Relaxed structures from a DFT study of CH3Cl adsorbed on Si-terminated C49-TiSi2(021) (axes a < c < b)

They can include metastable forms and reference structures, such as a clean host or a free molecule. Learned potentials proposed many of the starting structures, and made any amorphous part.

A slab (CClH3Si60Ti30), relaxed in rev-vdW-DF2 with the first 50 atoms held:
95
Lattice="11.7086 0 0 -1.6479 11.592 0 0 0 25" pbc="T T F"
Si 1.822 2.099 6
Si 10.859 4.418 6
Si 8.188 6.736 6
Si 5.517 9.055 6
Si 2.845 11.373 6
Si 8.806 2.053 6.371
Si 6.135 4.371 6.371
Si 3.464 6.689 6.371
Si 0.793 9.008 6.371
Si 9.83 11.326 6.371
Ti 7.108 0.096 7.026
Ti 4.437 2.414 7.026
Ti 1.766 4.732 7.026
Ti -0.906 7.051 7.026
Ti 8.132 9.369 7.026
Ti 11.299 2.226 7.299
Ti 8.627 4.544 7.299
Ti 5.956 6.863 7.299
Ti 3.285 9.181 7.299
Ti 0.614 11.499 7.299
Si 9.6 0.269 7.954
Si 6.929 2.587 7.954
Si 4.258 4.906 7.954
Si 1.586 7.224 7.954
Si -1.085 9.543 7.954
Si 4.876 0.222 8.325
Si 2.205 2.541 8.325
Si -0.466 4.859 8.325
Si 8.571 7.177 8.325
Si 5.9 9.496 8.325
Si 0.732 0.844 9.162
Si 9.77 3.162 9.162
Si 7.098 5.481 9.162
Si 4.427 7.799 9.162
Si 1.756 10.117 9.162
Si 7.717 0.797 9.533
Si 5.045 3.115 9.533
Si 2.374 5.434 9.533
Si -0.297 7.752 9.533
Si 8.74 10.07 9.533
Ti 3.347 1.158 10.188
Ti 0.676 3.477 10.188
Ti 9.713 5.795 10.188
Ti 7.042 8.114 10.188
Ti 4.371 10.432 10.188
Ti 10.209 0.97 10.46
Ti 7.538 3.289 10.46
Ti 4.866 5.607 10.46
Ti 2.195 7.926 10.46
Ti -0.476 10.244 10.46
Si 5.844 1.337 11.135
Si 3.172 3.656 11.136
Si 0.502 5.975 11.137
Si 9.54 8.292 11.136
Si 6.868 10.61 11.135
Si 1.148 1.322 11.516
Si 10.186 3.642 11.515
Si 7.514 5.96 11.516
Si 4.843 8.278 11.516
Si 2.171 10.595 11.515
Si 8.715 1.947 12.326
Si 6.044 4.265 12.326
Si 3.372 6.584 12.328
Si 0.698 8.9 12.316
Si 9.738 11.22 12.328
Si 3.924 1.822 12.814
Si 1.254 4.143 12.816
Si 10.291 6.461 12.815
Si 7.62 8.78 12.814
Si 4.949 11.096 12.81
Ti 11.25 2.172 13.338
Ti 8.579 4.489 13.336
Ti 5.908 6.807 13.338
Ti 3.234 9.126 13.334
Ti 0.565 11.439 13.335
Ti 6.46 2.046 13.613
Ti 3.791 4.366 13.615
Ti 1.118 6.692 13.618
Ti 10.16 9.003 13.617
Ti 7.483 11.321 13.613
Si 4.794 0.119 14.359
Si 2.122 2.443 14.366
Si -0.548 4.765 14.368
Si 8.489 7.083 14.367
Si 5.816 9.399 14.367
Si 8.886 2.146 14.642
Si 6.217 4.462 14.642
Si 3.544 6.784 14.644
Si 0.868 9.097 14.645
Si 9.908 11.421 14.644
H 2.038 0.153 17.047
H 3.789 0.364 17.402
Cl 1.443 9.694 17.634
C 1.211 11.476 17.722
H 2.614 0.138 18.758

A slab (CClH3Si60Ti30), relaxed in rev-vdW-DF2 with the first 50 atoms held:
95
Lattice="11.7086 0 0 -1.6479 11.592 0 0 0 25" pbc="T T F"
Si 1.822 2.099 6
Si 10.859 4.418 6
Si 8.188 6.736 6
Si 5.517 9.055 6
Si 2.845 11.373 6
Si 8.806 2.053 6.371
Si 6.135 4.371 6.371
Si 3.464 6.689 6.371
Si 0.793 9.008 6.371
Si 9.83 11.326 6.371
Ti 7.108 0.096 7.026
Ti 4.437 2.414 7.026
Ti 1.766 4.732 7.026
Ti -0.906 7.051 7.026
Ti 8.132 9.369 7.026
Ti 11.299 2.226 7.299
Ti 8.627 4.544 7.299
Ti 5.956 6.863 7.299
Ti 3.285 9.181 7.299
Ti 0.614 11.499 7.299
Si 9.6 0.269 7.954
Si 6.929 2.587 7.954
Si 4.258 4.906 7.954
Si 1.586 7.224 7.954
Si -1.085 9.543 7.954
Si 4.876 0.222 8.325
Si 2.205 2.541 8.325
Si -0.466 4.859 8.325
Si 8.571 7.177 8.325
Si 5.9 9.496 8.325
Si 0.732 0.844 9.162
Si 9.77 3.162 9.162
Si 7.098 5.481 9.162
Si 4.427 7.799 9.162
Si 1.756 10.117 9.162
Si 7.717 0.797 9.533
Si 5.045 3.115 9.533
Si 2.374 5.434 9.533
Si -0.297 7.752 9.533
Si 8.74 10.07 9.533
Ti 3.347 1.158 10.188
Ti 0.676 3.477 10.188
Ti 9.713 5.795 10.188
Ti 7.042 8.114 10.188
Ti 4.371 10.432 10.188
Ti 10.209 0.97 10.46
Ti 7.538 3.289 10.46
Ti 4.866 5.607 10.46
Ti 2.195 7.926 10.46
Ti -0.476 10.244 10.46
Si 5.844 1.337 11.135
Si 3.171 3.657 11.134
Si 0.502 5.974 11.137
Si 9.541 8.291 11.134
Si 6.867 10.611 11.135
Si 1.149 1.323 11.516
Si 10.186 3.642 11.516
Si 7.514 5.96 11.516
Si 4.843 8.279 11.516
Si 2.172 10.596 11.516
Si 8.715 1.947 12.326
Si 6.044 4.266 12.327
Si 3.372 6.582 12.322
Si 0.699 8.902 12.322
Si 9.739 11.221 12.327
Si 3.924 1.827 12.807
Si 1.254 4.143 12.815
Si 10.291 6.461 12.815
Si 7.623 8.779 12.806
Si 4.948 11.097 12.818
Ti 11.251 2.17 13.338
Ti 8.579 4.489 13.338
Ti 5.906 6.809 13.339
Ti 3.236 9.125 13.339
Ti 0.567 11.442 13.338
Ti 6.461 2.048 13.612
Ti 3.79 4.365 13.615
Ti 1.12 6.687 13.616
Ti 10.154 9.004 13.614
Ti 7.484 11.321 13.612
Si 4.782 0.135 14.358
Si 2.123 2.443 14.366
Si -0.549 4.764 14.367
Si 8.486 7.084 14.366
Si 5.829 9.39 14.358
Si 8.887 2.145 14.642
Si 6.216 4.463 14.643
Si 3.543 6.778 14.64
Si 0.869 9.099 14.639
Si 9.909 11.419 14.643
H 4.487 11.128 17.114
Cl 3.294 9.098 17.444
H 5.488 9.876 17.935
C 4.505 10.354 17.889
H 4.221 10.766 18.861

A slab (CClH3Si60Ti30), relaxed in rev-vdW-DF2 with the first 50 atoms held:
95
Lattice="11.7086 0 0 -1.6479 11.592 0 0 0 25" pbc="T T F"
Si 1.822 2.099 6
Si 10.859 4.418 6
Si 8.188 6.736 6
Si 5.517 9.055 6
Si 2.845 11.373 6
Si 8.806 2.053 6.371
Si 6.135 4.371 6.371
Si 3.464 6.689 6.371
Si 0.793 9.008 6.371
Si 9.83 11.326 6.371
Ti 7.108 0.096 7.026
Ti 4.437 2.414 7.026
Ti 1.766 4.732 7.026
Ti -0.906 7.051 7.026
Ti 8.132 9.369 7.026
Ti 11.299 2.226 7.299
Ti 8.627 4.544 7.299
Ti 5.956 6.863 7.299
Ti 3.285 9.181 7.299
Ti 0.614 11.499 7.299
Si 9.6 0.269 7.954
Si 6.929 2.587 7.954
Si 4.258 4.906 7.954
Si 1.586 7.224 7.954
Si -1.085 9.543 7.954
Si 4.876 0.222 8.325
Si 2.205 2.541 8.325
Si -0.466 4.859 8.325
Si 8.571 7.177 8.325
Si 5.9 9.496 8.325
Si 0.732 0.844 9.162
Si 9.77 3.162 9.162
Si 7.098 5.481 9.162
Si 4.427 7.799 9.162
Si 1.756 10.117 9.162
Si 7.717 0.797 9.533
Si 5.045 3.115 9.533
Si 2.374 5.434 9.533
Si -0.297 7.752 9.533
Si 8.74 10.07 9.533
Ti 3.347 1.158 10.188
Ti 0.676 3.477 10.188
Ti 9.713 5.795 10.188
Ti 7.042 8.114 10.188
Ti 4.371 10.432 10.188
Ti 10.209 0.97 10.46
Ti 7.538 3.289 10.46
Ti 4.866 5.607 10.46
Ti 2.195 7.926 10.46
Ti -0.476 10.244 10.46
Si 5.845 1.338 11.135
Si 0.502 5.974 11.134
Si 9.537 8.293 11.134
Si 6.867 10.609 11.134
Si 3.175 3.657 11.163
Si 1.144 1.318 11.512
Si 10.187 3.641 11.505
Si 7.503 5.954 11.511
Si 4.838 8.268 11.511
Si 2.172 10.598 11.506
Si 8.716 1.947 12.322
Si 6.021 4.259 12.331
Si 3.37 6.562 12.33
Si 0.701 8.902 12.322
Si 9.733 11.214 12.321
Si 3.938 1.822 12.83
Si 1.25 4.156 12.827
Si 10.293 6.467 12.809
Si 7.618 8.778 12.812
Si 4.952 11.101 12.81
Ti 11.239 2.171 13.323
Ti 8.595 4.49 13.317
Ti 5.905 6.806 13.346
Ti 3.236 9.138 13.319
Ti 0.567 11.433 13.325
Ti 6.472 2.052 13.618
Ti 1.122 6.695 13.614
Ti 10.156 9.002 13.611
Ti 7.484 11.321 13.611
Ti 3.784 4.357 13.728
Si 2.043 2.358 14.274
Si 4.809 0.12 14.374
Si -0.56 4.777 14.367
Si 8.491 7.082 14.367
Si 5.816 9.404 14.365
Si 8.894 2.147 14.638
Si 6.287 4.487 14.629
Si 3.554 6.839 14.63
Si 0.875 9.106 14.638
Si 9.905 11.413 14.637
Cl 3.807 4.052 16.588
H 1.482 3.65 16.902
H 1.905 5.393 17.094
C 2.19 4.364 17.338
H 2.306 4.218 18.416

A slab (CClH3Si60Ti30), relaxed in rev-vdW-DF2 with the first 50 atoms held:
95
Lattice="11.7086 0 0 -1.6479 11.592 0 0 0 25" pbc="T T F"
Si 1.822 2.099 6
Si 10.859 4.418 6
Si 8.188 6.736 6
Si 5.517 9.055 6
Si 2.845 11.373 6
Si 8.806 2.053 6.371
Si 6.135 4.371 6.371
Si 3.464 6.689 6.371
Si 0.793 9.008 6.371
Si 9.83 11.326 6.371
Ti 7.108 0.096 7.026
Ti 4.437 2.414 7.026
Ti 1.766 4.732 7.026
Ti -0.906 7.051 7.026
Ti 8.132 9.369 7.026
Ti 11.299 2.226 7.299
Ti 8.627 4.544 7.299
Ti 5.956 6.863 7.299
Ti 3.285 9.181 7.299
Ti 0.614 11.499 7.299
Si 9.6 0.269 7.954
Si 6.929 2.587 7.954
Si 4.258 4.906 7.954
Si 1.586 7.224 7.954
Si -1.085 9.543 7.954
Si 4.876 0.222 8.325
Si 2.205 2.541 8.325
Si -0.466 4.859 8.325
Si 8.571 7.177 8.325
Si 5.9 9.496 8.325
Si 0.732 0.844 9.162
Si 9.77 3.162 9.162
Si 7.098 5.481 9.162
Si 4.427 7.799 9.162
Si 1.756 10.117 9.162
Si 7.717 0.797 9.533
Si 5.045 3.115 9.533
Si 2.374 5.434 9.533
Si -0.297 7.752 9.533
Si 8.74 10.07 9.533
Ti 3.347 1.158 10.188
Ti 0.676 3.477 10.188
Ti 9.713 5.795 10.188
Ti 7.042 8.114 10.188
Ti 4.371 10.432 10.188
Ti 10.209 0.97 10.46
Ti 7.538 3.289 10.46
Ti 4.866 5.607 10.46
Ti 2.195 7.926 10.46
Ti -0.476 10.244 10.46
Si 5.843 1.338 11.135
Si 3.173 3.655 11.135
Si 0.499 5.976 11.134
Si 9.539 8.293 11.137
Si 6.87 10.609 11.134
Si 1.149 1.323 11.516
Si 10.186 3.642 11.516
Si 7.515 5.96 11.516
Si 4.843 8.279 11.516
Si 2.171 10.597 11.516
Si 8.716 1.948 12.327
Si 6.044 4.266 12.326
Si 3.373 6.585 12.327
Si 0.701 8.901 12.323
Si 9.738 11.22 12.323
Si 3.924 1.823 12.82
Si 1.253 4.148 12.804
Si 10.291 6.461 12.815
Si 7.62 8.779 12.815
Si 4.953 11.098 12.806
Ti 11.253 2.169 13.339
Ti 8.58 4.489 13.338
Ti 5.908 6.808 13.338
Ti 3.235 9.127 13.338
Ti 0.565 11.444 13.34
Ti 6.461 2.048 13.612
Ti 3.789 4.367 13.612
Ti 1.119 6.684 13.614
Ti 10.157 9.005 13.617
Ti 7.484 11.322 13.614
Si 4.807 0.115 14.358
Si 2.107 2.459 14.357
Si -0.547 4.761 14.365
Si 8.488 7.082 14.367
Si 5.815 9.402 14.365
Si 8.886 2.145 14.643
Si 6.215 4.463 14.642
Si 3.545 6.781 14.643
Si 0.873 9.096 14.64
Si 9.907 11.418 14.641
H 4.12 1.491 17.089
Cl 2.299 0 17.43
C 3.351 1.394 17.865
H 2.727 2.292 17.903
H 3.802 1.185 18.839

A slab (CClH3Si60Ti30), relaxed in rev-vdW-DF2 with the first 50 atoms held:
95
Lattice="11.7086 0 0 -1.6479 11.592 0 0 0 25" pbc="T T F"
Si 1.822 2.099 6
Si 10.859 4.418 6
Si 8.188 6.736 6
Si 5.517 9.055 6
Si 2.845 11.373 6
Si 8.806 2.053 6.371
Si 6.135 4.371 6.371
Si 3.464 6.689 6.371
Si 0.793 9.008 6.371
Si 9.83 11.326 6.371
Ti 7.108 0.096 7.026
Ti 4.437 2.414 7.026
Ti 1.766 4.732 7.026
Ti -0.906 7.051 7.026
Ti 8.132 9.369 7.026
Ti 11.299 2.226 7.299
Ti 8.627 4.544 7.299
Ti 5.956 6.863 7.299
Ti 3.285 9.181 7.299
Ti 0.614 11.499 7.299
Si 9.6 0.269 7.954
Si 6.929 2.587 7.954
Si 4.258 4.906 7.954
Si 1.586 7.224 7.954
Si -1.085 9.543 7.954
Si 4.876 0.222 8.325
Si 2.205 2.541 8.325
Si -0.466 4.859 8.325
Si 8.571 7.177 8.325
Si 5.9 9.496 8.325
Si 0.732 0.844 9.162
Si 9.77 3.162 9.162
Si 7.098 5.481 9.162
Si 4.427 7.799 9.162
Si 1.756 10.117 9.162
Si 7.717 0.797 9.533
Si 5.045 3.115 9.533
Si 2.374 5.434 9.533
Si -0.297 7.752 9.533
Si 8.74 10.07 9.533
Ti 3.347 1.158 10.188
Ti 0.676 3.477 10.188
Ti 9.713 5.795 10.188
Ti 7.042 8.114 10.188
Ti 4.371 10.432 10.188
Ti 10.209 0.97 10.46
Ti 7.538 3.289 10.46
Ti 4.866 5.607 10.46
Ti 2.195 7.926 10.46
Ti -0.476 10.244 10.46
Si 5.844 1.337 11.136
Si 3.172 3.656 11.135
Si 0.501 5.975 11.136
Si 9.54 8.293 11.137
Si 6.868 10.61 11.136
Si 1.148 1.323 11.516
Si 10.186 3.641 11.516
Si 7.515 5.96 11.515
Si 4.842 8.278 11.516
Si 2.171 10.595 11.515
Si 8.714 1.947 12.326
Si 6.044 4.266 12.326
Si 3.372 6.583 12.328
Si 0.699 8.899 12.315
Si 9.738 11.221 12.328
Si 3.923 1.825 12.811
Si 1.254 4.143 12.814
Si 10.291 6.461 12.815
Si 7.62 8.78 12.816
Si 4.947 11.097 12.814
Ti 11.251 2.171 13.338
Ti 8.579 4.489 13.336
Ti 5.909 6.807 13.338
Ti 3.232 9.125 13.335
Ti 0.566 11.441 13.334
Ti 6.459 2.047 13.613
Ti 3.79 4.365 13.613
Ti 1.118 6.69 13.618
Ti 10.163 9.004 13.618
Ti 7.484 11.323 13.614
Si 4.786 0.126 14.359
Si 2.121 2.445 14.367
Si -0.548 4.764 14.367
Si 8.49 7.083 14.368
Si 5.815 9.4 14.366
Si 8.885 2.146 14.642
Si 6.216 4.463 14.642
Si 3.547 6.78 14.644
Si 0.87 9.095 14.644
Si 9.913 11.418 14.644
H 3.539 8.929 17.076
H 3.542 10.705 17.36
Cl 1.378 9.754 17.632
C 3.176 9.738 17.719
H 3.457 9.567 18.762
